Relaxed point defects in Mg2Si2As3P (C2)

Each is one defect in a periodic cell, named by the atoms that it adds and removes. Nearby atoms may have rearranged, and its site needn't be the most stable one. Unless it was free, the lattice is the bulk crystal's, which may come from another functional.

One interstitial P atom (As18Mg12P7Si12, charge +3), loosely relaxed in r2SCAN:
49
Lattice="-3.2197 8.83 -5.1342 3.2197 8.83 5.1342 5.5776 0 -10.284" pbc="T T T"
As 3.319 7.355 -11.764
As 3.353 13.218 -11.72
Mg 1.306 8.801 -10.998
As 5.587 10.037 -10.213
Mg 3.805 5.936 -9.655
Mg 3.741 11.777 -9.62
As 1.767 10.261 -8.878
As 1.863 4.362 -8.774
Si 6.088 2.983 -8.381
Si 5.921 8.697 -8.303
Si 6.076 14.617 -8.315
P 4.118 1.872 -7.851
P 4.172 13.53 -7.81
P 4.146 7.523 -7.698
Si 2.323 8.711 -7.182
Si 2.342 14.652 -7.115
Si 2.282 2.952 -6.902
As 0.635 7.172 -6.691
As 0.597 13.198 -6.62
As 6.769 10.185 -6.419
Mg 4.26 11.776 -6.127
Mg 4.616 5.904 -5.817
Mg -1.253 8.802 -5.834
As 2.619 9.974 -5.202
As 2.715 15.903 -5.173
As 2.796 4.205 -5.035
Mg 0.844 11.76 -4.481
Mg 0.91 5.907 -4.4
Mg 7.244 8.453 -4.299
P 5.742 10.687 -4.31
As 5 7.328 -3.68
As -1.058 10.222 -3.64
Si 3.098 14.592 -3.286
Si 3.212 2.859 -3.165
Si 3.192 8.785 -3.224
P 1.389 7.597 -2.562
P 1.356 13.367 -2.612
P 1.43 1.66 -2.516
Si -0.403 14.599 -1.953
Si -0.299 2.938 -1.857
Si -0.421 8.776 -1.894
As 3.761 10.259 -1.461
Mg 1.946 6.001 -0.684
Mg 1.808 11.784 -0.669
As 0.111 4.26 0.005
As 0.24 15.789 -0.043
Mg 4.167 8.873 0.722
As 2.232 13.13 1.519
As 2.218 7.376 1.561

One interstitial P atom (As18Mg12P7Si12, charge -1), loosely relaxed in r2SCAN:
49
Lattice="-3.2197 8.83 -5.1342 3.2197 8.83 5.1342 5.5776 0 -10.284" pbc="T T T"
As 3.479 7.112 -11.675
Mg 1.558 8.715 -10.941
As 5.405 9.951 -10.315
As 5.512 15.945 -10.251
Mg 3.701 11.811 -9.566
Mg 3.687 5.4 -9.407
As 1.77 10.243 -8.844
P 3.313 2.675 -8.535
Si 6.407 2.754 -8.486
Si 5.89 8.682 -8.419
Si 5.98 14.612 -8.339
P 4.847 1.334 -7.88
P 4.096 7.436 -7.795
P 4.228 13.394 -7.618
Si 2.362 8.727 -7.126
Si 2.399 14.616 -7.091
Si 1.826 3.095 -7.043
As 6.595 10.186 -6.756
As 6.555 4.314 -6.675
As 0.658 13.117 -6.585
As 0.484 7.445 -6.55
Mg 4.569 5.837 -5.861
Mg -1.464 8.932 -5.731
Mg 4.858 11.703 -5.637
As 2.656 16.1 -5.252
As 2.979 9.928 -5.212
As 2.679 4.178 -5.106
Mg 0.848 5.9 -4.464
Mg 6.9 8.884 -4.531
Mg 1.484 11.883 -4.406
As 5.029 7.282 -3.684
As -0.514 10.264 -3.703
As 4.416 13.379 -3.675
Si 3.183 2.839 -3.208
Si 3.199 8.701 -3.229
Si 2.904 14.982 -3.188
P 1.392 1.613 -2.62
P 1.434 7.48 -2.569
P 1.242 13.641 -2.583
Si -0.4 2.82 -2.05
Si -0.392 8.656 -1.972
Si -0.561 14.712 -1.904
As 3.446 10.28 -1.486
Mg 1.499 11.816 -0.794
Mg 1.934 5.825 -0.721
As 0.152 4.061 -0.105
Mg 3.99 8.898 0.615
As 2.118 7.279 1.429
As 2.145 13.138 1.366

One interstitial P atom (As18Mg12P7Si12, charge -3), relaxed in r2SCAN:
49
Lattice="-3.2197 8.83 -5.1342 3.2197 8.83 5.1342 5.5776 0 -10.284" pbc="T T T"
As 3.36 7.246 -11.647
Mg 1.172 8.434 -10.611
As 5.531 15.92 -10.258
Mg 4.077 5.87 -9.561
Mg 3.759 11.803 -9.615
As 1.813 10.29 -8.809
P 0.077 7.4 -8.473
Si 5.964 2.771 -8.281
As 2.243 4.636 -8.297
Si 5.999 14.653 -8.318
Si 6.018 8.992 -8.247
P 4.202 7.808 -7.811
P 4.213 13.423 -7.714
P 4.286 1.403 -7.572
Si 2.228 14.506 -7.631
Si 2.546 2.724 -7.093
Si 2.523 9.03 -6.956
As 6.323 4.39 -6.577
As 6.486 10.527 -6.487
Mg 4.052 5.735 -6.321
As 0.84 7.569 -6.318
Mg -1.377 8.776 -5.778
As 2.016 15.775 -5.789
Mg 4.516 12.364 -5.354
As 2.649 3.902 -5.074
As 2.977 10.253 -4.993
Mg 6.858 8.834 -4.486
Mg 0.89 11.766 -4.509
Mg 1.05 5.851 -4.368
As 4.785 7.209 -4.168
Si 2.732 14.216 -4.042
As -0.985 4.394 -3.676
As -1.023 10.184 -3.62
Si 3.123 2.705 -3.178
Si 3.237 8.75 -3.191
P 1.096 13.418 -2.639
P 1.304 1.619 -2.462
P 1.406 7.567 -2.508
Si -0.39 2.957 -1.859
Si -0.422 8.743 -1.862
Si -0.62 14.618 -1.875
As 3.771 4.271 -1.646
As 3.89 10.214 -1.441
Mg 1.949 11.868 -0.825
Mg 2.295 6.105 -0.603
As 0.098 10.149 -0.018
As 0.327 4.159 0.051
Mg 4.305 8.759 0.87
As 2.154 7.437 1.624

One interstitial P atom (As18Mg12P7Si12, charge +2, atomic moments summing to 0.5 μB), loosely relaxed in r2SCAN:
49
Lattice="-3.2197 8.83 -5.1342 3.2197 8.83 5.1342 5.5776 0 -10.284" pbc="T T T"
As 3.318 7.36 -11.723
As 3.372 13.185 -11.682
Mg 1.275 8.821 -11.048
Mg 3.768 5.938 -9.603
Mg 3.792 11.747 -9.553
As 1.772 10.252 -8.912
As 1.761 4.487 -8.799
Si 6.083 2.954 -8.361
Si 5.996 8.669 -8.292
Si 6.052 14.649 -8.292
P 4.134 1.823 -7.861
P 4.165 13.525 -7.771
P 4.173 7.559 -7.676
Si 2.341 8.763 -7.161
Si 2.276 2.972 -7.065
Si 2.322 14.605 -7.053
As 6.589 10.448 -6.68
As 0.575 7.348 -6.605
As 0.587 13.123 -6.575
Mg 4.557 5.817 -5.884
Mg -1.309 8.916 -5.8
Mg 4.396 11.961 -5.832
As 2.719 10.017 -5.207
As 2.733 4.148 -5.112
As 2.699 15.919 -5.146
Mg 0.935 5.951 -4.436
Mg 7.023 8.143 -4.38
P 5.942 10.346 -4.442
Mg 0.94 11.75 -4.414
As 4.814 7.148 -3.661
As -0.985 4.371 -3.646
As -1.003 10.258 -3.61
Si 3.224 2.861 -3.202
Si 3.162 8.782 -3.235
Si 3.159 14.703 -3.179
P 1.413 1.685 -2.554
P 1.421 13.409 -2.58
P 1.375 7.596 -2.545
Si -0.285 2.984 -1.903
Si -0.425 8.775 -1.873
Si -0.381 14.569 -1.941
As 3.804 10.243 -1.508
Mg 1.948 5.956 -0.691
Mg 1.873 11.782 -0.673
As 0.246 15.818 -0.052
As 0.083 4.243 0.019
As 0.068 10.02 0.085
Mg 4.134 8.875 0.698
As 2.248 7.303 1.541

One interstitial P atom (As18Mg12P7Si12, charge -2, atomic moments summing to 0.4 μB), loosely relaxed in r2SCAN:
49
Lattice="-3.2197 8.83 -5.1342 3.2197 8.83 5.1342 5.5776 0 -10.284" pbc="T T T"
As 3.316 7.292 -11.691
Mg 1.2 8.54 -10.605
As 5.549 15.89 -10.295
Mg 3.783 11.788 -9.68
Mg 3.855 5.952 -9.536
As 1.829 10.351 -8.787
As 1.942 4.547 -8.517
Si 5.941 2.804 -8.292
P 0.077 7.543 -8.277
Si 6.044 8.885 -8.312
Si 5.991 14.658 -8.339
P 4.185 7.799 -7.774
P 4.222 13.39 -7.782
P 4.215 1.511 -7.601
Si 2.254 14.477 -7.534
Si 2.418 2.756 -7.098
Si 2.553 9.101 -6.921
As 6.356 4.4 -6.605
As 6.604 10.363 -6.549
Mg 4.204 5.839 -6.168
As 0.869 7.707 -6.164
Mg -1.427 8.805 -5.855
As 2.324 15.723 -5.678
Mg 4.815 12.083 -5.637
As 2.669 4.003 -5.132
As 3.025 10.298 -4.956
Mg 0.875 11.737 -4.515
Mg 1.008 5.852 -4.366
Mg 6.922 8.805 -4.444
As 4.854 7.232 -4.036
Si 2.871 14.33 -3.768
As -1.07 10.199 -3.672
Si 3.137 2.788 -3.213
Si 3.248 8.752 -3.164
P 1.181 13.355 -2.612
P 1.321 1.673 -2.531
P 1.395 7.58 -2.536
Si -0.401 2.95 -1.914
Si -0.448 8.746 -1.918
Si -0.563 14.585 -1.911
As 3.728 4.311 -1.599
As 3.878 10.15 -1.372
Mg 1.942 11.793 -0.767
Mg 1.98 5.966 -0.639
As 0.075 10.089 -0.039
As 0.068 4.166 0.056
Mg 4.326 8.69 0.881
As 2.212 13.221 1.445
As 2.194 7.35 1.539

One interstitial As atom (As19Mg12P6Si12, charge +1), loosely relaxed in r2SCAN:
49
Lattice="-3.2197 8.83 -5.1342 3.2197 8.83 5.1342 5.5776 0 -10.284" pbc="T T T"
As 3.352 7.372 -11.773
As 3.329 13.213 -11.669
Mg 1.412 8.856 -10.881
As 5.308 4.032 -10.294
As 5.562 10.012 -10.269
Mg 3.607 5.975 -9.585
Mg 3.82 11.799 -9.52
As 1.859 10.291 -8.746
Si 6.009 8.662 -8.412
Si 6.01 14.789 -8.423
Si 5.909 2.891 -8.259
P 4.248 13.6 -7.777
P 4.192 7.52 -7.677
P 4.145 1.644 -7.646
Si 2.4 8.725 -7.074
Si 2.327 2.755 -6.986
Si 2.356 14.644 -7.024
As 6.702 10.06 -6.679
As 0.593 7.318 -6.535
Mg 5.773 12.349 -6.212
Mg 4.603 5.893 -5.758
Mg -1.3 8.925 -5.78
As 3.479 11.916 -5.241
As 2.773 4.116 -5.135
As 2.829 15.892 -5.078
As 2.388 9.751 -4.91
Mg 0.947 5.855 -4.397
Mg 6.971 8.835 -4.397
Mg 0.887 12.002 -4.442
As -1.034 10.38 -3.651
As 5.014 7.318 -3.615
As 4.847 13.124 -3.552
Si 3.251 2.882 -3.192
Si 3.117 14.69 -3.089
Si 3.183 8.63 -3.01
P 1.478 1.659 -2.589
P 1.294 7.528 -2.507
P 1.334 13.498 -2.475
Si -0.369 2.751 -2.024
Si -0.451 8.83 -1.957
Si -0.478 14.675 -1.913
As 3.645 4.465 -1.516
As 3.734 10.192 -1.355
Mg 1.559 5.795 -0.711
Mg 1.79 11.769 -0.676
As 0.045 16.04 -0.063
Mg 4.164 8.741 0.759
As 2.178 7.186 1.382
As 2.173 13.181 1.473

One interstitial As atom (As19Mg12P6Si12, charge +3), relaxed in r2SCAN:
49
Lattice="-3.2197 8.83 -5.1342 3.2197 8.83 5.1342 5.5776 0 -10.284" pbc="T T T"
As 3.391 7.339 -11.813
As 3.356 13.153 -11.688
Mg 1.251 8.934 -11.074
As 4.961 6.416 -10.044
Mg 3.783 11.707 -9.575
Mg 2.265 6.56 -9.41
As 1.79 10.175 -8.861
Si 6.152 8.732 -8.382
Si 6.041 14.493 -8.363
Si 6.027 2.85 -8.265
P 4.171 1.674 -7.841
P 4.277 7.477 -7.801
P 4.251 13.357 -7.701
Si 2.332 8.662 -7.152
Si 2.363 2.775 -7.069
Si 2.45 14.556 -7.145
As 0.581 7.17 -6.641
As 6.605 10.2 -6.609
As 0.691 13.11 -6.614
Mg 4.573 5.766 -5.859
Mg 4.607 11.664 -5.868
Mg -1.349 8.738 -5.829
As 2.847 9.853 -5.193
As 2.775 4.043 -5.145
As 2.879 15.762 -5.119
Mg 6.998 8.74 -4.505
Mg 1.023 11.659 -4.489
Mg 1.011 5.833 -4.436
As 5.047 7.209 -3.728
As -1.01 10.224 -3.717
As 4.89 13.007 -3.671
Si 3.241 2.828 -3.199
Si 3.273 8.645 -3.2
Si 3.089 14.427 -3.136
P 1.424 7.52 -2.585
P 1.458 1.667 -2.478
P 1.302 13.294 -2.546
Si -0.422 2.801 -2.01
Si -0.318 8.812 -1.977
Si -0.413 14.561 -1.874
As 3.861 10.103 -1.443
Mg 2.122 5.955 -0.695
Mg 1.935 11.678 -0.692
As 0.203 4.068 -0.053
As 0.05 9.999 0.001
As 0.066 15.832 0.043
Mg 4.351 8.806 0.772
As 2.281 13.137 1.439
As 2.403 7.279 1.539

One interstitial As atom (As19Mg12P6Si12, charge -1), loosely relaxed in r2SCAN:
49
Lattice="-3.2197 8.83 -5.1342 3.2197 8.83 5.1342 5.5776 0 -10.284" pbc="T T T"
As 3.333 13.137 -11.804
As 3.507 7.092 -11.686
Mg 1.598 8.696 -10.922
As 5.374 9.945 -10.316
As 5.488 15.933 -10.257
Mg 3.693 11.821 -9.559
Mg 3.698 5.435 -9.425
As 1.771 10.252 -8.852
As 3.359 2.716 -8.524
Si 6.448 2.749 -8.495
Si 5.88 8.681 -8.425
Si 5.979 14.606 -8.347
P 4.968 1.239 -7.901
P 4.079 7.444 -7.794
P 4.22 13.405 -7.614
Si 2.353 8.744 -7.125
Si 2.391 14.622 -7.08
Si 1.765 3.101 -6.979
As 6.585 10.18 -6.757
As 0.472 7.474 -6.539
As 0.678 13.102 -6.547
Mg 4.55 5.821 -5.873
Mg -1.497 8.952 -5.706
Mg 4.85 11.722 -5.677
As 3.022 9.91 -5.211
As 2.667 16.112 -5.248
As 2.658 4.183 -5.062
Mg 0.824 5.914 -4.468
Mg 6.871 8.88 -4.532
Mg 1.582 11.892 -4.378
As 5.019 7.265 -3.69
As -0.453 10.276 -3.714
As 4.392 13.363 -3.668
Si 3.188 2.838 -3.177
Si 3.201 8.688 -3.223
Si 2.912 15.007 -3.177
P 1.386 1.619 -2.616
P 1.438 7.47 -2.565
P 1.24 13.667 -2.592
Si -0.416 2.821 -2.08
Si -0.378 8.658 -1.98
Si -0.577 14.715 -1.923
As 3.389 10.272 -1.477
Mg 1.436 11.821 -0.823
Mg 1.946 5.81 -0.724
As 0.152 4.04 -0.129
Mg 3.98 8.901 0.621
As 2.129 13.132 1.325
As 2.107 7.283 1.409

One interstitial As atom (As19Mg12P6Si12, charge -3), relaxed in r2SCAN:
49
Lattice="-3.2197 8.83 -5.1342 3.2197 8.83 5.1342 5.5776 0 -10.284" pbc="T T T"
As 3.501 7.199 -11.716
Mg 1.508 8.628 -10.818
As 5.532 15.923 -10.251
Mg 3.668 11.85 -9.711
Mg 4.118 5.947 -9.522
As 1.821 10.251 -8.781
As 2.347 4.265 -8.664
Si 6 9.012 -8.454
Si 6.066 2.715 -8.348
Si 6.011 14.594 -8.348
P 4.247 7.828 -7.83
P 4.217 13.384 -7.734
P 4.354 1.394 -7.645
Si 2.373 14.618 -7.271
Si 2.561 2.601 -7.056
Si 2.507 8.911 -6.965
As 6.029 4.407 -6.635
As 1.107 7.183 -6.614
As 6.617 10.354 -6.627
As 0.658 13.127 -6.648
Mg 3.842 5.948 -6.149
Mg -1.192 8.393 -6.127
Mg 4.76 11.947 -5.686
As 2.723 15.875 -5.362
As 2.603 3.924 -5.095
As 3.006 10.131 -5.051
Mg 6.89 8.801 -4.502
Mg 0.98 5.927 -4.394
Mg 1.076 11.752 -4.431
As 4.923 7.155 -3.959
As -0.951 10.076 -3.827
Si 3.21 2.789 -3.183
Si 3.299 8.684 -3.196
Si 2.152 15.148 -3.095
As 3.223 13.134 -2.968
P 0.527 13.479 -2.741
P 1.447 1.561 -2.526
P 1.492 7.515 -2.471
Si -0.323 2.852 -1.983
Si -0.352 8.74 -1.985
Si -0.97 14.708 -1.807
As 3.866 10.118 -1.446
Mg 1.954 11.97 -1.003
Mg 2.032 5.83 -0.552
As 0.045 10.23 -0.171
As 0.16 4.045 -0.007
Mg 4.211 8.704 0.739
As 2.242 13.167 1.384
As 2.046 7.403 1.519

One interstitial As atom (As19Mg12P6Si12, charge +2, atomic moments summing to 0.5 μB), relaxed in r2SCAN:
49
Lattice="-3.2197 8.83 -5.1342 3.2197 8.83 5.1342 5.5776 0 -10.284" pbc="T T T"
As 3.346 7.325 -11.735
As 3.333 13.187 -11.684
Mg 1.403 8.841 -10.899
As 5.391 4.048 -10.287
As 5.569 10 -10.26
Mg 3.736 6.011 -9.518
Mg 3.808 11.768 -9.538
As 1.825 10.291 -8.775
Si 6.003 8.705 -8.36
Si 6.002 14.739 -8.387
Si 5.919 2.866 -8.265
P 4.194 13.553 -7.751
P 4.149 1.63 -7.663
P 4.192 7.569 -7.618
Si 2.367 8.755 -7.098
Si 2.338 2.746 -7.007
Si 2.312 14.648 -7.023
As 6.652 10.127 -6.62
As 0.593 7.312 -6.542
Mg 5.939 12.532 -6.177
Mg 4.604 5.871 -5.759
Mg -1.353 8.866 -5.796
As 3.443 12.059 -5.294
As 2.755 4.115 -5.15
As 2.798 15.907 -5.098
As 2.521 9.838 -4.952
Mg 0.927 5.84 -4.411
Mg 6.973 8.809 -4.403
Mg 0.765 11.927 -4.42
As 5.003 7.304 -3.627
As -1.078 10.282 -3.639
As 4.903 13.157 -3.582
Si 3.218 2.875 -3.206
Si 3.122 14.704 -3.125
Si 3.197 8.655 -3.023
P 1.464 1.633 -2.588
P 1.307 7.544 -2.562
P 1.355 13.471 -2.509
Si -0.358 2.739 -1.997
Si -0.451 8.786 -1.927
Si -0.472 14.638 -1.929
As 3.643 4.427 -1.5
As 3.731 10.214 -1.376
Mg 1.613 5.852 -0.717
Mg 1.779 11.767 -0.676
As 0.019 15.964 -0.044
Mg 4.134 8.754 0.739
As 2.16 7.218 1.424
As 2.167 13.157 1.493

One interstitial As atom (As19Mg12P6Si12, charge -2, atomic moments summing to 0.4 μB), loosely relaxed in r2SCAN:
49
Lattice="-3.2197 8.83 -5.1342 3.2197 8.83 5.1342 5.5776 0 -10.284" pbc="T T T"
As 3.497 7.204 -11.734
Mg 1.518 8.624 -10.837
As 5.49 15.97 -10.214
Mg 4.176 5.94 -9.589
Mg 3.74 11.776 -9.62
As 2.521 4.134 -8.789
As 1.774 10.241 -8.809
Si 5.925 8.929 -8.386
Si 6.002 14.604 -8.352
Si 6.074 2.749 -8.326
P 4.145 7.695 -7.791
P 4.216 13.401 -7.703
P 4.409 1.391 -7.624
Si 2.375 14.623 -7.245
Si 2.6 2.577 -7.083
Si 2.331 8.779 -7.064
As 0.638 13.143 -6.656
As 6.251 4.34 -6.574
As 0.599 7.334 -6.581
As 6.546 10.336 -6.616
Mg 4.209 5.819 -6.058
Mg -1.386 8.797 -5.806
Mg 4.606 11.866 -5.69
As 2.642 15.996 -5.367
As 2.63 3.964 -5.157
As 2.84 10 -5.14
Mg 0.928 5.872 -4.467
Mg 6.859 8.842 -4.469
Mg 1.148 11.862 -4.417
As 4.932 7.183 -3.904
As -0.864 10.236 -3.68
Si 3.172 2.815 -3.205
Si 3.243 8.668 -3.236
As 3.409 13.007 -3.199
Si 2.474 15.069 -3.183
P 1.375 1.594 -2.578
P 0.788 13.595 -2.6
P 1.446 7.489 -2.538
Si -0.393 2.853 -1.986
Si -0.347 8.736 -1.942
Si -0.851 14.733 -1.806
As 3.864 10.116 -1.513
Mg 2.038 11.972 -1.018
Mg 1.998 5.861 -0.628
As 0.097 10.166 -0.103
As 0.205 4.031 -0.022
Mg 4.075 8.759 0.699
As 2.198 13.151 1.383
As 2.002 7.356 1.519

One interstitial Mg atom (As18Mg13P6Si12, charge +2), relaxed in r2SCAN:
49
Lattice="-3.2197 8.83 -5.1342 3.2197 8.83 5.1342 5.5776 0 -10.284" pbc="T T T"
As 3.309 7.285 -11.627
Mg 1.188 8.979 -11.277
As 5.582 15.893 -10.238
Mg 4.181 5.709 -9.554
Mg 3.731 11.75 -9.607
Mg 1.972 7.316 -9.193
As 1.77 10.165 -8.866
As 1.786 4.481 -8.843
Si 6.045 2.861 -8.338
Si 5.998 8.783 -8.341
Si 5.988 14.614 -8.286
P 4.113 1.806 -7.904
P 4.157 7.6 -7.68
P 4.179 13.415 -7.728
Si 2.354 2.95 -7.111
Si 2.376 14.586 -7.127
Si 2.367 8.837 -6.97
As 6.536 4.362 -6.605
As 0.558 7.309 -6.568
As 6.58 10.256 -6.613
As 0.623 13.11 -6.637
Mg 4.604 5.899 -5.79
Mg -1.434 8.832 -5.827
Mg 4.643 11.803 -5.83
As 2.791 4.138 -5.139
As 2.799 10.085 -5.059
As 2.705 15.885 -5.146
Mg 6.951 8.807 -4.514
Mg 0.981 5.884 -4.402
Mg 0.869 11.748 -4.427
As -0.992 4.388 -3.639
As 4.998 7.326 -3.646
As -1.036 10.17 -3.627
Si 3.187 2.815 -3.237
Si 3.197 8.765 -3.15
Si 3.086 14.607 -3.151
P 1.391 1.617 -2.611
P 1.388 7.566 -2.537
P 1.312 13.415 -2.543
Si -0.402 2.82 -1.992
Si -0.437 8.734 -1.876
Si -0.467 14.642 -1.9
As 3.805 10.312 -1.486
Mg 1.957 5.885 -0.734
Mg 1.837 11.795 -0.647
As 0.249 4.019 -0.079
As 0.014 10.035 0.015
Mg 4.086 8.846 0.656
As 2.162 7.275 1.475

One interstitial Mg atom (As18Mg13P6Si12, charge +1, atomic moments summing to 0.3 μB), relaxed in r2SCAN:
49
Lattice="-3.2197 8.83 -5.1342 3.2197 8.83 5.1342 5.5776 0 -10.284" pbc="T T T"
As 3.307 7.279 -11.629
Mg 1.166 8.966 -11.283
As 5.586 15.881 -10.236
Mg 3.729 11.738 -9.608
Mg 4.197 5.719 -9.538
Mg 1.972 7.315 -9.201
As 1.759 10.16 -8.883
As 1.813 4.505 -8.835
Si 6.03 2.862 -8.347
Si 5.993 8.754 -8.321
Si 5.997 14.603 -8.286
P 4.102 1.809 -7.909
P 4.152 7.594 -7.691
P 4.177 13.413 -7.73
Si 2.342 2.955 -7.121
Si 2.372 14.602 -7.136
Si 2.381 8.852 -6.97
As 6.514 4.357 -6.603
As 0.582 7.319 -6.591
As 6.583 10.263 -6.617
As 0.609 13.139 -6.633
Mg 4.588 5.902 -5.811
Mg -1.424 8.814 -5.84
Mg 4.654 11.818 -5.807
As 2.701 15.88 -5.161
As 2.786 4.132 -5.139
As 2.791 10.129 -5.042
Mg 6.955 8.808 -4.523
Mg 0.983 5.895 -4.417
Mg 0.845 11.758 -4.424
As 4.989 7.334 -3.668
As -0.975 4.384 -3.645
As -1.058 10.164 -3.642
Si 3.197 2.823 -3.227
Si 3.078 14.607 -3.151
Si 3.196 8.787 -3.146
P 1.403 1.617 -2.613
P 1.388 7.577 -2.545
P 1.303 13.382 -2.517
Si -0.387 2.822 -1.99
Si -0.446 8.727 -1.888
Si -0.471 14.616 -1.885
As 3.817 10.292 -1.453
Mg 1.968 5.924 -0.719
Mg 1.835 11.766 -0.638
As 0.265 4.03 -0.09
As 0.014 10.011 0.022
Mg 4.102 8.82 0.669
As 2.18 7.274 1.507

One interstitial Si atom (As18Mg12P6Si13, charge +4), relaxed in r2SCAN:
49
Lattice="-3.2197 8.83 -5.1342 3.2197 8.83 5.1342 5.5776 0 -10.284" pbc="T T T"
As 3.345 7.325 -11.763
As 3.379 13.232 -11.691
Mg 1.336 8.742 -10.962
As 5.552 4.029 -10.268
As 5.591 10.033 -10.26
Si 3.521 2.897 -9.735
Mg 3.846 6.088 -9.579
Mg 3.763 11.768 -9.577
As 1.772 10.261 -8.893
As 1.905 4.428 -8.745
Si 5.918 8.713 -8.359
Si 6.021 14.583 -8.29
Si 6.173 2.875 -8.227
P 4.14 1.829 -7.813
P 4.154 13.464 -7.717
P 4.173 7.593 -7.63
Si 2.315 8.75 -7.172
Si 2.293 14.612 -7.13
Si 2.282 2.911 -6.942
As 0.641 7.187 -6.684
As 6.765 10.174 -6.499
Mg 4.351 11.712 -5.986
Mg 4.585 5.873 -5.818
Mg -1.298 8.753 -5.841
As 2.679 9.971 -5.182
As 2.673 15.909 -5.224
As 2.761 4.17 -5.071
Mg 0.912 11.758 -4.482
Mg 0.901 5.89 -4.427
Mg 7.112 8.572 -4.372
As 4.99 7.3 -3.702
As -0.995 10.196 -3.665
Si 3.069 14.697 -3.298
Si 3.211 2.845 -3.205
Si 3.203 8.747 -3.241
P 1.475 1.587 -2.582
P 1.379 7.58 -2.599
P 1.376 13.406 -2.629
Si -0.292 2.802 -2.058
Si -0.408 8.752 -1.914
Si -0.386 14.622 -1.926
As 3.728 4.339 -1.476
As 3.753 10.25 -1.515
Mg 1.93 6.058 -0.702
Mg 1.82 11.786 -0.718
As 0.156 15.81 0.018
Mg 4.115 8.858 0.651
As 2.21 13.142 1.47
As 2.196 7.35 1.551

One interstitial Si atom (As18Mg12P6Si13, charge +3, atomic moments summing to 0.5 μB), relaxed in r2SCAN:
49
Lattice="-3.2197 8.83 -5.1342 3.2197 8.83 5.1342 5.5776 0 -10.284" pbc="T T T"
As 3.356 7.311 -11.753
As 3.387 13.221 -11.667
Mg 1.357 8.741 -10.961
Si 3.594 2.894 -9.699
Mg 3.766 6.003 -9.574
Mg 3.781 11.743 -9.563
As 1.773 10.251 -8.886
Si 5.961 8.664 -8.374
Si 6.006 14.614 -8.311
Si 6.185 2.869 -8.215
P 4.182 1.794 -7.76
P 4.164 7.566 -7.665
P 4.157 13.475 -7.731
Si 2.326 8.754 -7.151
Si 2.314 14.62 -7.122
Si 2.27 2.905 -6.992
As 0.593 7.279 -6.629
As 6.619 10.238 -6.585
As 0.542 13.154 -6.618
Mg 4.398 11.743 -5.957
Mg 4.593 5.881 -5.819
Mg -1.343 8.815 -5.83
As 2.714 9.979 -5.174
As 2.705 15.897 -5.193
As 2.76 4.163 -5.108
Mg 0.956 11.773 -4.464
Mg 0.916 5.9 -4.447
Mg 7.047 8.649 -4.446
As 4.993 7.306 -3.694
As -0.96 10.209 -3.652
As 4.993 13.185 -3.688
Si 3.206 2.846 -3.219
Si 3.203 8.748 -3.229
Si 3.102 14.722 -3.221
P 1.432 1.619 -2.592
P 1.39 7.567 -2.594
P 1.389 13.425 -2.598
Si -0.356 2.817 -2.058
Si -0.4 8.736 -1.914
Si -0.389 14.618 -1.923
As 3.761 10.229 -1.487
Mg 1.936 5.999 -0.725
Mg 1.828 11.775 -0.708
As 0.048 4.053 0.021
As 0.03 10.002 0.023
As 0.108 15.856 0.007
Mg 4.124 8.823 0.67
As 2.208 7.279 1.508
As 2.207 13.178 1.454

P in place of one Mg atom (As18Mg11P7Si12, charge +3), loosely relaxed in r2SCAN:
48
Lattice="-3.2197 8.83 -5.1342 3.2197 8.83 5.1342 5.5776 0 -10.284" pbc="T T T"
As 3.41 13.195 -11.724
As 3.269 7.39 -11.64
P 1.42 8.829 -10.962
As 5.528 4.025 -10.185
Mg 3.857 11.801 -9.616
Mg 3.776 5.844 -9.506
As 1.819 10.196 -8.951
Si 5.902 14.677 -8.359
Si 6.053 8.747 -8.343
Si 6.074 2.795 -8.236
P 4.241 7.553 -7.735
P 4.156 13.464 -7.698
P 4.196 1.489 -7.569
Si 2.351 14.671 -7.195
Si 2.412 8.676 -7.128
Si 2.302 2.78 -7.036
As 0.602 7.31 -6.624
As 6.578 10.234 -6.6
As 0.646 13.116 -6.632
Mg 4.618 5.853 -5.882
Mg 4.593 11.737 -5.858
Mg -1.377 8.832 -5.85
As 2.751 4.134 -5.188
As 2.742 10.005 -5.196
As 2.838 16.035 -5.205
Mg 0.942 5.913 -4.451
Mg 6.914 8.759 -4.489
Mg 0.974 11.756 -4.429
As 4.908 7.306 -3.743
As -0.98 10.217 -3.673
As 5.068 13.106 -3.708
As -1.03 4.47 -3.553
Si 3.15 2.873 -3.273
Si 3.114 8.731 -3.221
Si 3.339 14.628 -3.179
P 1.447 13.529 -2.665
P 1.379 1.699 -2.563
P 1.325 7.518 -2.531
Si -0.391 14.658 -1.978
Si -0.452 2.857 -1.909
Si -0.403 8.832 -1.895
As 3.684 10.244 -1.502
Mg 1.817 5.775 -0.692
Mg 1.854 11.915 -0.681
As 0.088 10.063 0.032
As 0 15.925 -0.024
Mg 4.088 8.919 0.684
As 2.233 7.271 1.417

P in place of one Mg atom (As18Mg11P7Si12, charge +1), loosely relaxed in r2SCAN:
48
Lattice="-3.2197 8.83 -5.1342 3.2197 8.83 5.1342 5.5776 0 -10.284" pbc="T T T"
As 3.205 7.51 -11.659
As 3.371 13.232 -11.73
P 1.301 8.983 -11.157
As 5.541 4.212 -10.316
Mg 3.616 5.892 -9.566
Mg 3.821 11.79 -9.641
As 1.819 10.186 -9.001
Si 6.079 2.992 -8.378
Si 6.054 8.707 -8.329
Si 5.888 14.712 -8.322
P 4.337 1.714 -7.683
P 4.226 7.511 -7.724
P 4.149 13.443 -7.724
Si 2.362 8.637 -7.18
Si 2.389 2.794 -7.062
Si 2.357 14.622 -7.052
As 0.555 7.244 -6.641
As 6.601 10.234 -6.602
As 0.599 13.106 -6.642
Mg -1.37 8.837 -5.86
Mg 4.601 11.729 -5.877
Mg 4.61 5.882 -5.805
As 2.747 4.134 -5.166
As 2.751 9.978 -5.233
As 2.909 15.756 -5.042
Mg 0.936 5.923 -4.437
Mg 6.951 8.83 -4.423
Mg 0.995 11.763 -4.443
As -1.012 10.298 -3.722
As 5 13.06 -3.675
As -1.048 4.483 -3.572
As 4.977 7.3 -3.646
Si 3.175 2.83 -3.276
Si 3.166 8.755 -3.216
Si 3.18 14.458 -3.13
P 1.367 1.674 -2.608
P 1.321 7.594 -2.562
P 1.36 13.337 -2.473
Si -0.432 2.887 -1.94
Si -0.449 8.884 -1.933
Si -0.399 14.627 -1.926
As 3.814 10.187 -1.442
Mg 1.86 5.876 -0.738
Mg 1.917 11.777 -0.568
As 0 15.946 -0.005
As 0.063 10.039 0.054
Mg 4.288 8.725 0.686
As 2.279 7.264 1.448
